Relaxed structures from a DFT study of one Sn atom on free-standing monolayer 1H-MoTe2 with O in place of one Te of the upper face

They can include metastable forms and reference structures, such as a clean host or a free molecule. Learned potentials proposed many of the starting structures, and made any amorphous part.

A slab (Mo21OSnTe41), relaxed in r2SCAN+rVV10:
64
Lattice="15.928 3.0653 0 -10.6187 12.2614 0 0 0 18" pbc="T T F"
Te -0.002 0.042 6.52
Te -1.795 3.081 6.765
Te 1.79 3.075 6.768
Te 5.322 3.061 6.817
Te 8.867 3.059 6.836
Te 12.413 3.071 6.796
Te -3.558 6.14 6.831
Te -0.011 6.14 6.792
Te 3.538 6.122 6.829
Te 7.091 6.116 6.844
Te 10.619 6.123 6.814
Te -5.334 9.199 6.823
Te -1.775 9.205 6.835
Te 1.759 9.181 6.811
Te 5.308 9.15 6.815
Te 8.852 9.177 6.82
Te -7.101 12.27 6.795
Te -3.549 12.263 6.837
Te 0.014 12.265 6.824
Te 3.598 12.245 6.892
Te 7.009 12.249 6.898
Mo 1.637 1.001 8.497
Mo 14.29 4.072 8.497
Mo 5.272 1.031 8.609
Mo -0.006 4.07 8.558
Mo 3.538 4.061 8.607
Mo 7.086 4.067 8.629
Mo 10.663 4.093 8.61
Mo -1.769 7.141 8.612
Mo 1.744 7.139 8.612
Mo 5.307 7.128 8.631
Mo 8.878 7.144 8.63
Mo 12.389 7.138 8.606
Mo -5.334 7.158 8.628
Mo 3.54 10.109 8.623
Mo 7.071 10.111 8.629
Mo -3.562 10.214 8.624
Mo 0.016 10.222 8.624
Mo -7.096 10.25 8.615
Mo -1.76 13.277 8.626
Mo 1.781 13.311 8.615
Mo 5.299 13.603 8.586
O -0.002 0.176 9.525
Te -1.729 3.003 10.356
Te 1.723 2.997 10.354
Te 5.3 3.054 10.419
Te 8.887 3.063 10.411
Te 12.533 3.095 10.384
Te -3.542 6.122 10.403
Te -0.011 6.088 10.395
Te 3.518 6.099 10.405
Te 7.092 6.112 10.418
Te 10.646 6.116 10.423
Te -5.336 9.211 10.42
Te -1.774 9.194 10.404
Te 1.752 9.166 10.433
Te 8.857 9.176 10.443
Te -7.218 12.294 10.384
Te -3.566 12.267 10.407
Te 0.017 12.271 10.417
Te 3.57 12.279 10.36
Te 7.037 12.289 10.358
Te 5.301 9.148 10.451
Sn 5.302 14.622 11.48

A slab (Mo21OSnTe41), relaxed in r2SCAN+rVV10:
64
Lattice="15.928 3.0653 0 -10.6187 12.2614 0 0 0 18" pbc="T T F"
Te -0.001 0 6.417
Te -1.774 3.05 6.707
Te 1.774 3.044 6.711
Te 5.319 3.066 6.749
Te 12.402 3.081 6.71
Te 0.003 6.129 6.746
Te 10.61 6.139 6.747
Te -5.315 9.194 6.747
Te 5.304 9.186 6.748
Te -7.092 12.272 6.709
Te -0.002 12.266 6.747
Te 3.553 12.267 6.707
Te 7.057 12.267 6.711
Te 8.854 3.069 6.751
Te -3.541 6.128 6.754
Te 3.537 6.122 6.752
Te 7.077 6.131 6.758
Te -1.771 9.196 6.758
Te 1.771 9.198 6.754
Te 8.84 9.2 6.751
Te -3.543 12.263 6.754
Mo 1.625 0.934 8.416
Mo 14.304 4.008 8.415
Mo 5.303 13.45 8.415
Mo 5.281 1.02 8.529
Mo -0.001 4.044 8.513
Mo 3.528 4.059 8.529
Mo 10.645 4.092 8.527
Mo -1.768 7.142 8.547
Mo 1.774 7.145 8.548
Mo 12.401 7.128 8.527
Mo -5.32 7.15 8.548
Mo -7.12 10.239 8.514
Mo -3.551 10.22 8.548
Mo 0.005 10.225 8.548
Mo 3.551 10.243 8.528
Mo 7.059 10.24 8.528
Mo -1.769 13.292 8.548
Mo 1.806 13.306 8.514
Mo 7.087 4.087 8.551
Mo 5.302 7.144 8.551
Mo 8.842 7.161 8.551
O 15.926 3.066 9.411
Te -1.716 2.946 10.3
Te 1.714 2.939 10.298
Te 5.297 3.053 10.336
Te 8.88 3.074 10.339
Te 12.522 3.083 10.297
Te -3.537 6.108 10.334
Te 0.002 6.092 10.326
Te 3.528 6.098 10.339
Te 10.633 6.127 10.335
Te -5.346 9.212 10.325
Te -1.771 9.196 10.338
Te 1.786 9.212 10.335
Te 5.303 9.212 10.335
Te 8.824 9.22 10.34
Te -7.213 12.273 10.302
Te -3.562 12.268 10.336
Te 0.03 12.284 10.325
Te 3.614 12.372 10.302
Te 6.994 12.372 10.299
Te 7.077 6.131 10.351
Sn 5.308 15.322 11.583

A slab (Mo21OSnTe41), relaxed in r2SCAN+rVV10:
64
Lattice="15.928 3.0653 0 -10.6187 12.2614 0 0 0 18" pbc="T T F"
Te 0.026 0.018 5.864
Te -1.761 3.056 6.207
Te 1.798 3.055 6.201
Te 5.335 3.079 6.232
Te 8.858 3.07 6.242
Te 12.422 3.099 6.244
Te 0.012 6.141 6.22
Te 10.615 6.142 6.248
Te -5.299 9.195 6.222
Te 1.774 9.2 6.237
Te 5.311 9.195 6.244
Te -7.074 12.284 6.198
Te -3.536 12.269 6.247
Te -0.003 12.264 6.223
Te 3.577 12.279 6.243
Te 7.068 12.279 6.206
Te -3.535 6.123 6.253
Te 3.552 6.134 6.254
Te 7.092 6.138 6.264
Te -1.762 9.196 6.25
Te 8.841 9.215 6.259
Mo 1.616 0.929 7.901
Mo 14.412 4.012 7.913
Mo 5.364 13.544 7.912
Mo 5.295 1.044 8.022
Mo 0.018 4.075 7.99
Mo 3.556 4.063 8.025
Mo 10.604 4.109 8.032
Mo -1.755 7.14 8.036
Mo 12.409 7.125 8.037
Mo -5.307 7.168 8.042
Mo 1.769 7.154 8.038
Mo -7.085 10.236 7.991
Mo -3.548 10.219 8.034
Mo 0.015 10.226 8.037
Mo 3.546 10.196 8.03
Mo 7.055 10.26 8.039
Mo -1.761 13.294 8.039
Mo 1.768 13.288 8.002
Mo 7.094 4.084 8.051
Mo 5.319 7.16 8.053
Mo 8.859 7.173 8.055
O 0.053 0.032 8.87
Te 3.647 12.383 9.75
Te -1.69 2.97 9.778
Te 1.74 2.953 9.762
Te 5.308 3.06 9.838
Te 8.868 3.067 9.849
Te 12.552 3.105 9.755
Te -3.526 6.116 9.827
Te 0.01 6.094 9.821
Te 3.534 6.106 9.827
Te 7.09 6.136 9.847
Te 10.637 6.139 9.843
Te -5.334 9.223 9.823
Te -1.765 9.196 9.823
Te 1.776 9.198 9.84
Te 5.312 9.213 9.843
Te 8.836 9.24 9.837
Te -7.188 12.287 9.764
Te -3.557 12.271 9.822
Te 0.025 12.279 9.827
Te 7.026 12.386 9.78
Sn 2.738 13.833 12.136

A slab (Mo21OSnTe41), relaxed in r2SCAN+rVV10:
64
Lattice="15.928 3.0653 0 -10.6187 12.2614 0 0 0 18" pbc="T T F"
Sn 2.561 1.476 6.029
Te 5.232 15.284 7.93
Te -1.811 3.023 8.294
Te 5.362 3.097 8.31
Te 12.365 3.07 8.297
Te -3.552 6.114 8.348
Te -0.017 6.123 8.316
Te 3.551 6.141 8.336
Te 10.596 6.137 8.339
Te -5.325 9.185 8.317
Te 1.757 9.178 8.348
Te 5.298 9.187 8.331
Te -0.012 12.248 8.311
Te 3.525 12.235 8.291
Te -3.526 12.266 8.324
Te 7.016 12.254 8.294
Te 1.816 3.043 8.385
Te 8.858 3.066 8.358
Te 7.082 6.144 8.374
Te -1.792 9.193 8.35
Te 8.83 9.207 8.359
Te -7.069 12.308 8.382
Mo 1.474 0.845 10.004
Mo 14.289 3.956 9.997
Mo 5.252 13.462 9.996
Mo 5.385 1.1 10.129
Mo -0.055 4.058 10.084
Mo 3.643 4.107 10.133
Mo 10.638 4.101 10.131
Mo -1.771 7.132 10.131
Mo 1.757 7.115 10.131
Mo 12.38 7.111 10.126
Mo -5.317 7.167 10.137
Mo -7.131 10.184 10.084
Mo -3.583 10.233 10.127
Mo -0.008 10.225 10.129
Mo 3.545 10.215 10.123
Mo 7.03 10.245 10.128
Mo -1.757 13.263 10.135
Mo 1.77 13.281 10.084
Mo 7.086 4.085 10.156
Mo 5.291 7.172 10.152
Mo 8.856 7.167 10.156
O 5.225 15.277 10.954
Te 1.746 2.937 11.804
Te -7.193 12.302 11.804
Te -1.734 2.922 11.866
Te 8.883 3.057 11.93
Te 12.495 3.064 11.867
Te -3.543 6.104 11.921
Te -0.015 6.067 11.916
Te 3.528 6.121 11.947
Te 7.077 6.143 11.943
Te 10.628 6.126 11.947
Te -5.37 9.221 11.918
Te -1.793 9.193 11.91
Te 1.764 9.189 11.914
Te 5.292 9.22 11.946
Te 8.821 9.239 11.93
Te -3.54 12.264 11.941
Te 0.03 12.268 11.922
Te 3.584 12.34 11.864
Te 6.965 12.376 11.867
Te 5.33 3.073 11.971

A slab (Mo21OSnTe41), relaxed in r2SCAN+rVV10:
64
Lattice="15.928 3.0653 0 -10.6187 12.2614 0 0 0 18" pbc="T T F"
Sn 6.977 12.366 5.814
Te 0.003 0.025 8.185
Te -1.771 3.073 8.525
Te 1.785 3.061 8.54
Te 12.415 3.116 8.546
Te 0.009 6.161 8.543
Te -5.306 9.225 8.547
Te -7.089 12.305 8.527
Te 3.568 12.301 8.529
Te 5.329 3.096 8.563
Te 8.866 3.097 8.579
Te 3.545 6.143 8.575
Te -3.541 6.155 8.583
Te 7.086 6.157 8.6
Te 10.615 6.163 8.562
Te -1.762 9.227 8.572
Te 1.788 9.231 8.581
Te 5.315 9.206 8.555
Te 8.845 9.224 8.571
Te -3.542 12.293 8.586
Te 0.004 12.296 8.55
Te 7.054 12.294 8.64
Mo 1.592 0.929 10.236
Mo 14.358 4.026 10.238
Mo 0 4.095 10.314
Mo -7.05 10.285 10.342
Mo 1.798 13.316 10.325
Mo 5.265 13.556 10.256
Mo 5.275 1.067 10.357
Mo -3.533 4.078 10.352
Mo 3.55 4.08 10.355
Mo 7.091 4.1 10.381
Mo 10.65 4.133 10.36
Mo -5.326 7.197 10.368
Mo -1.747 7.173 10.359
Mo 1.771 7.164 10.361
Mo 5.297 7.183 10.38
Mo 8.87 7.192 10.381
Mo -3.549 10.232 10.365
Mo 7.058 10.201 10.374
Mo 0.009 10.267 10.361
Mo 3.587 10.268 10.354
Mo -1.749 13.315 10.369
O -0.002 0.048 11.198
Te -1.712 2.984 12.099
Te 1.72 2.969 12.085
Te 12.532 3.113 12.09
Te -3.528 6.14 12.139
Te 0.008 6.116 12.147
Te 1.794 9.239 12.139
Te -7.204 12.316 12.116
Te -3.557 12.293 12.145
Te 3.612 12.388 12.115
Te 7.004 12.389 12.077
Te 5.305 3.082 12.173
Te 8.892 3.093 12.167
Te 3.525 6.123 12.161
Te 7.085 6.159 12.166
Te 10.644 6.154 12.173
Te -5.328 9.24 12.168
Te -1.758 9.223 12.153
Te 5.3 9.226 12.186
Te 8.846 9.242 12.181
Te 0.04 12.312 12.154

A slab (Mo21OSnTe41), relaxed in r2SCAN+rVV10:
64
Lattice="15.928 3.0653 0 -10.6187 12.2614 0 0 0 18" pbc="T T F"
Sn 0.096 0.026 5.62
Te 15.925 3.066 8.418
Te -1.786 3.043 8.737
Te 1.782 3.036 8.74
Te 12.401 3.093 8.74
Te -7.096 12.284 8.738
Te 3.561 12.262 8.738
Te 7.043 12.262 8.739
Te 5.321 3.071 8.771
Te 8.856 3.072 8.784
Te -3.546 6.125 8.777
Te -0.001 6.126 8.754
Te 3.536 6.117 8.784
Te 7.075 6.131 8.795
Te 10.602 6.141 8.771
Te -5.319 9.196 8.754
Te -1.774 9.196 8.778
Te 1.773 9.196 8.777
Te 5.303 9.18 8.771
Te 8.834 9.203 8.784
Te -3.547 12.267 8.777
Te -0.001 12.266 8.754
Mo 1.603 0.923 10.454
Mo 14.321 3.996 10.453
Mo -0.002 4.056 10.523
Mo -7.111 10.232 10.523
Mo 1.792 13.3 10.523
Mo 5.302 13.473 10.453
Mo 5.284 1.034 10.559
Mo 3.536 4.053 10.563
Mo 7.083 4.083 10.585
Mo 10.644 4.104 10.562
Mo -1.766 7.138 10.564
Mo 1.761 7.142 10.569
Mo 5.298 7.148 10.585
Mo 12.385 7.127 10.558
Mo -5.32 7.163 10.569
Mo 8.845 7.162 10.584
Mo -3.56 10.218 10.564
Mo 0.005 10.232 10.564
Mo 3.557 10.23 10.558
Mo 7.046 10.235 10.563
Mo -1.762 13.284 10.569
O 15.924 3.065 11.353
Te 1.717 2.946 12.307
Te -1.725 2.955 12.305
Te 12.513 3.083 12.306
Te -0.004 6.085 12.35
Te -5.353 9.219 12.349
Te -7.202 12.275 12.306
Te 0.036 12.284 12.349
Te 3.607 12.358 12.305
Te 6.996 12.364 12.306
Te 5.298 3.053 12.373
Te 8.882 3.065 12.366
Te -3.539 6.113 12.355
Te 3.517 6.099 12.366
Te 7.075 6.131 12.38
Te 10.63 6.131 12.373
Te -1.774 9.196 12.351
Te 1.779 9.208 12.355
Te 5.298 9.209 12.373
Te 8.827 9.228 12.366
Te -3.56 12.266 12.355

A slab (Mo21OSnTe41), relaxed in r2SCAN+rVV10:
64
Lattice="15.928 3.0653 0 -10.6187 12.2614 0 0 0 18" pbc="T T F"
Sn 0.018 0.014 5.619
Te 5.279 15.311 8.419
Te -1.812 3.027 8.739
Te 1.756 3.021 8.741
Te 12.375 3.078 8.741
Te 3.535 12.246 8.739
Te 7.017 12.246 8.741
Te -7.123 12.268 8.739
Te 5.294 3.055 8.772
Te 8.83 3.056 8.785
Te -3.572 6.109 8.778
Te -0.027 6.11 8.755
Te 3.51 6.102 8.785
Te 7.049 6.115 8.796
Te 10.576 6.125 8.772
Te -5.345 9.18 8.755
Te -1.8 9.18 8.78
Te 1.746 9.18 8.778
Te 5.277 9.164 8.772
Te 8.808 9.187 8.785
Te -3.573 12.251 8.778
Te -0.028 12.25 8.755
Mo 1.577 0.907 10.455
Mo -0.028 4.041 10.524
Mo 14.295 3.98 10.454
Mo -7.137 10.216 10.524
Mo 1.765 13.284 10.524
Mo 5.275 13.458 10.454
Mo 5.258 1.019 10.56
Mo 3.51 4.038 10.564
Mo 7.056 4.067 10.586
Mo 10.618 4.089 10.564
Mo -5.346 7.147 10.57
Mo -1.792 7.122 10.565
Mo 1.734 7.126 10.57
Mo 5.272 7.133 10.586
Mo 8.82 7.146 10.585
Mo 12.358 7.111 10.559
Mo -3.586 10.202 10.565
Mo -0.021 10.216 10.565
Mo 3.532 10.214 10.559
Mo 7.02 10.219 10.564
Mo -1.787 13.268 10.57
O 5.279 15.311 11.354
Te -1.752 2.94 12.306
Te 1.691 2.93 12.307
Te 12.486 3.067 12.307
Te -7.228 12.259 12.307
Te 3.581 12.342 12.306
Te 6.97 12.348 12.307
Te 5.272 3.037 12.375
Te 8.856 3.05 12.367
Te -3.565 6.098 12.355
Te -0.03 6.069 12.351
Te 3.491 6.083 12.367
Te 7.049 6.115 12.381
Te 10.603 6.115 12.374
Te -5.379 9.203 12.351
Te -1.8 9.18 12.352
Te 1.752 9.193 12.356
Te 5.272 9.193 12.374
Te 8.801 9.213 12.367
Te -3.587 12.25 12.356
Te 0.01 12.268 12.351

A slab (Mo21OSnTe41), relaxed in r2SCAN+rVV10:
64
Lattice="15.928 3.0653 0 -10.6187 12.2614 0 0 0 18" pbc="T T F"
Te -10.312 12.099 6.898
Te 8.661 2.981 7.314
Te 12.132 2.978 7.327
Te -3.509 6.296 7.292
Te -5.253 9.176 7.348
Te 7.193 12.122 7.252
Te -6.93 12.207 7.254
Te 3.608 12.234 7.345
Te 1.748 3.009 7.383
Te 5.264 3.045 7.388
Te -1.741 3.233 7.417
Te 3.531 6.107 7.415
Te 7.091 6.095 7.415
Te 0.026 6.23 7.364
Te 5.347 9.143 7.393
Te 8.905 9.13 7.383
Te -1.713 9.235 7.376
Te 1.823 9.222 7.38
Te -3.521 12.221 7.362
Te -0.016 12.248 7.379
Te 10.708 6.091 7.505
Mo 1.886 0.798 9.023
Mo 5.55 13.25 9.017
Sn 14.594 3.217 9.114
Mo -7.055 10.186 9.09
Mo 10.288 3.857 9.215
Mo 3.506 4.028 9.18
Mo 7.028 4.039 9.205
Mo 0.071 4.241 9.177
Mo -3.463 4.48 9.209
Mo 12.664 4.958 9.223
Mo 5.323 7.109 9.199
Mo 8.856 7.132 9.21
Mo -5.279 7.159 9.175
Mo -1.772 7.226 9.189
Mo 1.78 7.208 9.192
Mo -3.507 10.211 9.17
Mo 0.046 10.236 9.184
Mo 3.606 10.225 9.17
Mo 7.146 10.181 9.162
Mo -5.286 13.231 9.161
Mo 1.776 13.198 9.166
Mo -1.819 13.264 9.193
O -10.157 12.026 10.072
Te 1.702 2.864 10.876
Te 10.703 6.099 10.932
Te -5.32 9.218 10.94
Te -7.076 12.191 10.94
Te 3.712 12.331 10.898
Te 7.139 12.257 10.939
Te 12.155 2.949 11.047
Te 5.234 3.009 10.981
Te -1.717 3.251 10.987
Te 3.517 6.087 10.972
Te 7.081 6.098 11.001
Te 0.027 6.223 11.009
Te -1.726 9.248 10.986
Te 1.838 9.245 10.987
Te 5.354 9.18 10.965
Te 8.885 9.179 10.986
Te -3.561 12.214 10.99
Te 0.001 12.249 10.985
Te 8.653 2.964 11.102
Te -3.528 6.33 11.093

A slab (Mo21OSnTe41), relaxed in r2SCAN+rVV10:
64
Lattice="15.928 3.0653 0 -10.6187 12.2614 0 0 0 18" pbc="T T F"
Te 15.492 3.242 5.929
Te 12.138 2.882 8.105
Te 8.665 2.969 8.212
Te -1.691 3.354 8.156
Te -3.512 6.307 8.236
Te 7.097 6.098 8.343
Te 0.075 6.269 8.29
Te -1.731 9.244 8.343
Te 8.891 9.174 8.345
Te -7.144 12.183 8.344
Te -3.604 12.217 8.338
Te -0.037 12.228 8.32
Te 1.739 2.844 8.436
Te 5.242 3.016 8.368
Te 10.757 6.048 8.356
Te 3.544 6.088 8.377
Te -5.325 9.206 8.381
Te 5.356 9.194 8.37
Te 1.872 9.27 8.368
Te 7.109 12.294 8.362
Te 3.726 12.376 8.406
Sn 15.268 3.469 8.526
Mo 12.841 4.808 9.893
Mo 10.401 3.796 10.062
Mo 7.069 4.035 10.132
Mo 0.071 4.267 10.091
Mo -3.392 4.38 10.069
Mo -5.264 7.135 10.145
Mo 8.91 7.104 10.104
Mo -1.744 7.207 10.127
Mo 0.043 10.245 10.142
Mo 1.756 13.237 10.101
Mo -1.841 13.272 10.116
Mo 3.507 4.026 10.17
Mo 5.339 7.124 10.151
Mo 1.811 7.208 10.153
Mo -7.082 10.209 10.205
Mo -3.519 10.21 10.153
Mo 7.138 10.203 10.158
Mo 3.643 10.278 10.172
Mo -5.35 13.221 10.162
Mo 1.773 0.66 10.271
Mo 5.601 13.464 10.264
O -10.194 11.995 11.305
Te 10.804 6.018 11.733
Te -1.666 3.063 11.788
Te 1.677 2.924 11.911
Te 5.277 3.032 11.939
Te 12.366 3 11.854
Te 3.548 6.101 11.942
Te 7.141 6.096 11.914
Te 8.917 9.118 11.928
Te -1.717 9.226 11.942
Te 1.847 9.261 11.946
Te -3.551 12.232 11.949
Te -0.023 12.279 11.912
Te 3.634 12.407 11.918
Te 8.75 2.985 11.995
Te -3.478 6.215 11.994
Te 0.04 6.213 11.955
Te -5.272 9.167 11.957
Te 5.361 9.176 11.95
Te 7.138 12.197 12.04
Te -7.033 12.213 12.071

A slab (Mo21OSnTe41), relaxed in r2SCAN+rVV10:
64
Lattice="15.928 3.0653 0 -10.6187 12.2614 0 0 0 18" pbc="T T F"
Te 5.308 15.324 5.686
Sn -0.001 0.001 8.244
Te -1.761 3.017 8.678
Te 1.763 3.009 8.682
Te 5.317 3.066 8.713
Te 8.868 3.074 8.719
Te 12.439 3.089 8.681
Te -3.54 6.118 8.712
Te 0.002 6.119 8.702
Te 3.534 6.11 8.72
Te 7.077 6.132 8.723
Te 10.613 6.14 8.713
Te -5.324 9.2 8.702
Te -1.772 9.196 8.71
Te 1.779 9.204 8.712
Te 5.302 9.189 8.714
Te 8.83 9.211 8.719
Te -7.128 12.278 8.678
Te -3.553 12.268 8.712
Te 0.007 12.271 8.702
Te 3.574 12.295 8.678
Te 7.031 12.295 8.682
Mo 1.574 0.902 10.421
Mo 14.358 3.979 10.421
Mo 5.3 13.512 10.421
Mo 5.273 1.024 10.5
Mo 0.001 4.04 10.471
Mo 3.525 4.045 10.503
Mo 7.089 4.087 10.517
Mo 10.66 4.097 10.502
Mo -1.769 7.142 10.501
Mo 1.77 7.147 10.506
Mo 5.301 7.144 10.517
Mo 12.403 7.122 10.499
Mo -5.317 7.155 10.505
Mo 8.843 7.164 10.517
Mo -7.123 10.24 10.471
Mo -3.551 10.222 10.501
Mo 0.006 10.225 10.501
Mo 3.556 10.248 10.5
Mo 7.047 10.251 10.503
Mo -1.767 13.288 10.505
Mo 1.808 13.309 10.471
O -0.002 0 11.363
Te 1.72 2.945 12.263
Te -1.722 2.957 12.264
Te 5.302 3.052 12.302
Te 8.884 3.069 12.301
Te 12.515 3.085 12.263
Te -3.536 6.113 12.292
Te -0.002 6.089 12.282
Te 3.521 6.098 12.302
Te 7.078 6.132 12.314
Te 10.633 6.133 12.301
Te -5.348 9.218 12.281
Te -1.772 9.196 12.293
Te 1.781 9.21 12.293
Te 5.298 9.21 12.302
Te 8.827 9.228 12.301
Te -7.2 12.274 12.265
Te -3.56 12.267 12.293
Te 0.035 12.283 12.281
Te 3.607 12.359 12.265
Te 6.997 12.364 12.263

A slab (Mo21OSnTe41), relaxed in r2SCAN+rVV10:
64
Lattice="15.928 3.0653 0 -10.6187 12.2614 0 0 0 18" pbc="T T F"
Sn 3.598 12.38 5.813
Te -0.003 0.028 8.187
Te -1.782 3.068 8.538
Te 1.776 3.067 8.531
Te 12.402 3.117 8.531
Te -0.003 6.159 8.545
Te -5.317 9.226 8.549
Te -7.102 12.308 8.544
Te -0.008 12.297 8.548
Te 7.044 12.302 8.533
Te 5.318 3.098 8.565
Te 8.857 3.098 8.592
Te 3.533 6.147 8.589
Te -3.547 6.154 8.57
Te 7.074 6.157 8.588
Te 10.602 6.169 8.563
Te -1.77 9.23 8.585
Te 1.771 9.223 8.567
Te 5.299 9.207 8.558
Te 8.828 9.237 8.588
Te -3.552 12.297 8.575
Te 3.557 12.296 8.639
Mo 1.575 0.954 10.24
Mo 14.34 4.005 10.238
Mo 0.003 4.093 10.316
Mo -7.108 10.249 10.325
Mo 1.738 13.356 10.344
Mo 5.344 13.558 10.258
Mo 5.283 1.068 10.358
Mo 3.533 4.073 10.358
Mo 7.074 4.113 10.382
Mo 10.658 4.14 10.361
Mo -5.314 7.197 10.365
Mo -1.765 7.16 10.36
Mo 1.747 7.177 10.367
Mo 5.307 7.184 10.382
Mo 8.844 7.184 10.379
Mo 12.378 7.158 10.352
Mo 3.555 10.202 10.372
Mo -3.566 10.252 10.364
Mo 0.018 10.269 10.366
Mo 7.027 10.272 10.359
Mo -1.765 13.3 10.372
O 0.002 0.05 11.199
Te -1.722 2.98 12.087
Te 1.712 2.975 12.101
Te 12.519 3.127 12.116
Te -0.007 6.113 12.15
Te -1.773 9.224 12.142
Te -7.214 12.306 12.092
Te 3.606 12.387 12.079
Te 7 12.394 12.115
Te 5.295 3.082 12.174
Te 8.884 3.096 12.156
Te -3.54 6.141 12.152
Te 3.516 6.127 12.153
Te 7.076 6.158 12.179
Te 10.629 6.164 12.171
Te -5.35 9.246 12.153
Te 1.768 9.226 12.171
Te 5.305 9.228 12.187
Te 8.822 9.26 12.151
Te -3.569 12.296 12.158
Te 0.018 12.308 12.17

A slab (Mo21OSnTe41), relaxed in r2SCAN+rVV10:
64
Lattice="15.928 3.0653 0 -10.6187 12.2614 0 0 0 18" pbc="T T F"
Te 5.465 15.123 6.578
Te -6.932 12.168 6.842
Te -1.907 3.308 6.875
Te -0.019 6.284 6.923
Te 1.599 2.939 7.007
Te 5.256 3.046 7.015
Te 3.476 6.1 7.033
Te -3.576 6.183 7.025
Te -5.277 9.162 6.995
Te 5.268 9.173 7.045
Te -1.777 9.258 7.034
Te 7.124 12.15 6.961
Te 8.917 3.096 7.149
Te 7.032 6.093 7.079
Te 10.561 6.069 7.066
Te 8.841 9.136 7.052
Te 1.769 9.252 7.086
Te -3.507 12.299 7.082
Te 0.031 12.345 7.092
Te 3.499 12.311 7.092
Te 12.846 3.318 7.609
Mo -0.509 1.649 8.475
Mo 1.871 0.656 8.615
Mo -0.159 4.333 8.741
Mo 5.436 13.297 8.703
Mo 3.445 4.015 8.785
Mo 1.717 7.146 8.828
Mo 5.239 7.13 8.844
Mo -5.327 7.167 8.83
Mo -1.764 7.195 8.816
Mo 12.233 7.209 8.824
Mo -7.055 10.199 8.753
Mo -3.571 10.215 8.831
Mo 7.066 10.174 8.823
Mo -5.4 13.264 8.806
Mo 6.994 4.035 8.862
Mo 8.816 7.119 8.872
Mo 3.574 10.248 8.865
Mo -0.042 10.262 8.861
Mo -1.75 13.3 8.907
Mo 10.617 4.173 8.996
Mo 1.726 13.25 8.989
O 5.397 15.224 9.565
Te 1.528 2.847 10.369
Te -1.861 3.028 10.478
Te 5.173 3.024 10.622
Te 3.454 6.052 10.603
Te 7.005 6.097 10.639
Te -3.552 6.173 10.624
Te -5.342 9.197 10.617
Te -1.808 9.215 10.638
Te 1.765 9.217 10.619
Te 5.301 9.17 10.647
Te 8.825 9.196 10.634
Te -7.143 12.177 10.621
Te -3.602 12.272 10.619
Te 7.093 12.272 10.573
Te 8.77 3.084 10.702
Te -0.038 6.196 10.668
Te 10.561 6.195 10.732
Te -0.053 12.219 10.747
Te 3.661 12.348 10.65
Te 12.182 2.95 10.994
Sn 15.037 3.329 11.422

A slab (Mo21OSnTe41), relaxed in r2SCAN+rVV10:
64
Lattice="15.928 3.0653 0 -10.6187 12.2614 0 0 0 18" pbc="T T F"
Te -10.363 12.195 6.907
Te -6.823 12.122 7.082
Te 11.972 2.956 7.186
Te -0.003 6.282 7.231
Te 1.708 3.024 7.299
Te 8.672 3.032 7.318
Te 5.233 3.052 7.283
Te -1.817 3.191 7.316
Te -3.547 6.127 7.322
Te 3.493 6.14 7.335
Te -5.266 9.107 7.274
Te -1.794 9.178 7.324
Te 1.778 9.238 7.347
Te 5.278 9.206 7.338
Te 8.828 9.167 7.347
Te -3.516 12.222 7.309
Te -0.089 12.167 7.284
Te 7.114 12.207 7.258
Te 7.012 6.127 7.352
Te 10.547 6.113 7.353
Te 3.562 12.319 7.364
Mo 2.103 0.711 8.899
Mo -0.191 1.766 8.939
Mo -7.018 10.185 9.035
Mo 5.497 13.44 9.018
Sn 13.865 3.061 9.142
Mo 6.937 4.044 9.127
Mo 3.498 4.057 9.092
Mo 10.357 4.071 9.145
Mo -0.052 4.398 9.092
Mo -5.304 7.138 9.126
Mo 8.793 7.134 9.145
Mo -1.764 7.156 9.13
Mo 1.731 7.182 9.132
Mo 5.25 7.166 9.137
Mo 12.287 7.194 9.135
Mo -3.574 10.186 9.108
Mo -0.044 10.193 9.136
Mo 7.058 10.23 9.118
Mo 3.545 10.262 9.139
Mo -5.327 13.248 9.068
Mo -1.802 13.24 9.128
Mo 1.564 13.176 9.125
O -10.106 12.23 9.928
Te 1.655 2.895 10.747
Te -1.761 3.044 10.816
Te 3.628 12.404 10.849
Te 5.191 3.009 10.911
Te -3.546 6.13 10.944
Te 3.483 6.096 10.907
Te 7.003 6.113 10.923
Te 10.554 6.12 10.935
Te -5.328 9.165 10.908
Te -1.817 9.183 10.927
Te 1.776 9.237 10.93
Te 5.293 9.22 10.931
Te 8.819 9.198 10.917
Te -7.018 12.16 10.92
Te -3.584 12.229 10.899
Te 7.098 12.328 10.883
Te 8.653 3.022 10.951
Te -0.007 6.236 11.009
Te -0.093 12.173 10.977
Te 11.961 2.954 11.093
